Relaxed surfaces of CNb4N4 (I4/m)

Miller indices refer to the conventional cell with roughly a = 6.9 Å, c = 4.3 Å. A slab's termination, or an adsorbate's site, needn't be the most stable one. Unless it was free, the lattice is the bulk crystal's, which may come from another functional.

A (001) slab (4 C, 16 N and 16 Nb atoms), relaxed in RPBE:
36
Lattice="7.0802 0 0 0 7.0802 0 0 0 21.1557" pbc="T T F"
C 0 0 7.183
N 4.268 1.275 7.365
N 1.275 2.812 7.365
N 5.805 4.268 7.365
N 2.812 5.805 7.365
Nb 2.064 0.745 7.513
Nb 6.335 2.064 7.513
Nb 0.745 5.016 7.513
Nb 5.016 6.335 7.513
N 2.186 0.711 9.466
Nb 4.249 1.579 9.531
N 6.37 2.186 9.466
Nb 1.579 2.831 9.531
C 3.54 3.54 9.52
Nb 5.501 4.249 9.531
N 0.711 4.894 9.466
Nb 2.831 5.501 9.531
N 4.894 6.37 9.466
C 0 0 11.636
Nb 1.961 0.709 11.625
Nb 6.371 1.961 11.625
Nb 0.709 5.119 11.625
Nb 5.119 6.371 11.625
N 4.251 1.354 11.69
N 1.354 2.83 11.69
N 5.726 4.251 11.69
N 2.83 5.726 11.69
Nb 4.285 1.476 13.643
Nb 1.476 2.795 13.643
Nb 5.604 4.285 13.643
Nb 2.795 5.604 13.643
N 2.265 0.728 13.79
N 6.352 2.265 13.79
N 0.728 4.815 13.79
N 4.815 6.352 13.79
C 3.54 3.54 13.973

A (001) slab with H added as an adsorbate (4 C, 1 H, 16 N and 16 Nb atoms), relaxed in RPBE with the first 18 atoms held:
37
Lattice="7.0802 0 0 0 7.0802 0 0 0 21.1557" pbc="T T F"
C 0 0 5.933
N 4.268 1.275 6.115
N 1.275 2.812 6.115
N 5.805 4.268 6.115
N 2.812 5.805 6.115
Nb 2.064 0.745 6.263
Nb 6.335 2.064 6.263
Nb 0.745 5.016 6.263
Nb 5.016 6.335 6.263
N 2.186 0.711 8.216
N 6.37 2.186 8.216
N 0.711 4.894 8.216
N 4.894 6.37 8.216
Nb 4.249 1.579 8.281
Nb 1.579 2.831 8.281
C 3.54 3.54 8.27
Nb 5.501 4.249 8.281
Nb 2.831 5.501 8.281
Nb 6.355 1.984 10.34
C 7.077 0.024 10.394
Nb 1.96 0.725 10.37
N 4.242 1.366 10.434
N 1.341 2.851 10.427
Nb 0.697 5.13 10.385
N 2.825 5.74 10.432
Nb 5.12 6.384 10.378
N 5.725 4.25 10.453
Nb 4.183 1.546 12.381
Nb 1.581 2.87 12.373
Nb 5.606 4.348 12.414
Nb 2.794 5.571 12.385
N 4.826 6.305 12.525
N 2.28 0.742 12.572
N 0.678 4.811 12.57
N 6.369 2.178 12.668
C 3.558 3.577 12.699
H 6.728 1.348 13.16

A (001) slab with H added as an adsorbate (4 C, 1 H, 16 N and 16 Nb atoms), relaxed in RPBE with the first 18 atoms held:
37
Lattice="7.0802 0 0 0 7.0802 0 0 0 21.1557" pbc="T T F"
C 0 0 5.933
N 4.268 1.275 6.115
N 1.275 2.812 6.115
N 5.805 4.268 6.115
N 2.812 5.805 6.115
Nb 2.064 0.745 6.263
Nb 6.335 2.064 6.263
Nb 0.745 5.016 6.263
Nb 5.016 6.335 6.263
N 2.186 0.711 8.216
N 6.37 2.186 8.216
N 0.711 4.894 8.216
N 4.894 6.37 8.216
Nb 4.249 1.579 8.281
Nb 1.579 2.831 8.281
C 3.54 3.54 8.27
Nb 5.501 4.249 8.281
Nb 2.831 5.501 8.281
C 0 0 10.374
Nb 1.959 0.708 10.368
N 4.25 1.353 10.446
Nb 6.372 1.959 10.368
N 1.353 2.83 10.446
N 5.727 4.251 10.446
Nb 0.708 5.121 10.368
N 2.829 5.727 10.446
Nb 5.121 6.372 10.368
Nb 4.374 1.377 12.405
Nb 1.377 2.706 12.405
Nb 5.704 4.374 12.406
Nb 2.706 5.704 12.406
N 2.245 0.709 12.571
N 6.369 2.246 12.571
N 0.71 4.834 12.571
N 4.833 6.37 12.571
C 3.539 3.54 13.025
H 3.54 3.538 14.149

A (001) slab with OH added as an adsorbate (4 C, 1 H, 16 N, 16 Nb and 1 O atoms), relaxed in RPBE with the first 18 atoms held:
38
Lattice="7.0802 0 0 0 7.0802 0 0 0 21.1557" pbc="T T F"
C 0 0 5.933
N 4.268 1.275 6.115
N 1.275 2.812 6.115
N 5.805 4.268 6.115
N 2.812 5.805 6.115
Nb 2.064 0.745 6.263
Nb 6.335 2.064 6.263
Nb 0.745 5.016 6.263
Nb 5.016 6.335 6.263
N 2.186 0.711 8.216
N 6.37 2.186 8.216
N 0.711 4.894 8.216
N 4.894 6.37 8.216
Nb 4.249 1.579 8.281
Nb 1.579 2.831 8.281
C 3.54 3.54 8.27
Nb 5.501 4.249 8.281
Nb 2.831 5.501 8.281
Nb 5.138 6.367 10.344
Nb 1.939 0.752 10.353
N 4.24 1.331 10.44
Nb 6.376 1.961 10.374
N 5.706 4.248 10.44
Nb 0.727 5.061 10.375
N 2.831 5.743 10.443
C 0.012 7.069 10.363
N 1.298 2.796 10.516
Nb 4.324 1.364 12.378
Nb 5.525 4.273 12.393
Nb 2.758 5.696 12.378
N 2.263 0.696 12.51
N 6.217 2.302 12.48
N 0.813 4.811 12.499
N 4.857 6.399 12.558
Nb 1.618 2.85 12.697
C 3.565 3.569 12.731
O 1.243 2.618 14.599
H 0.508 2.064 14.902
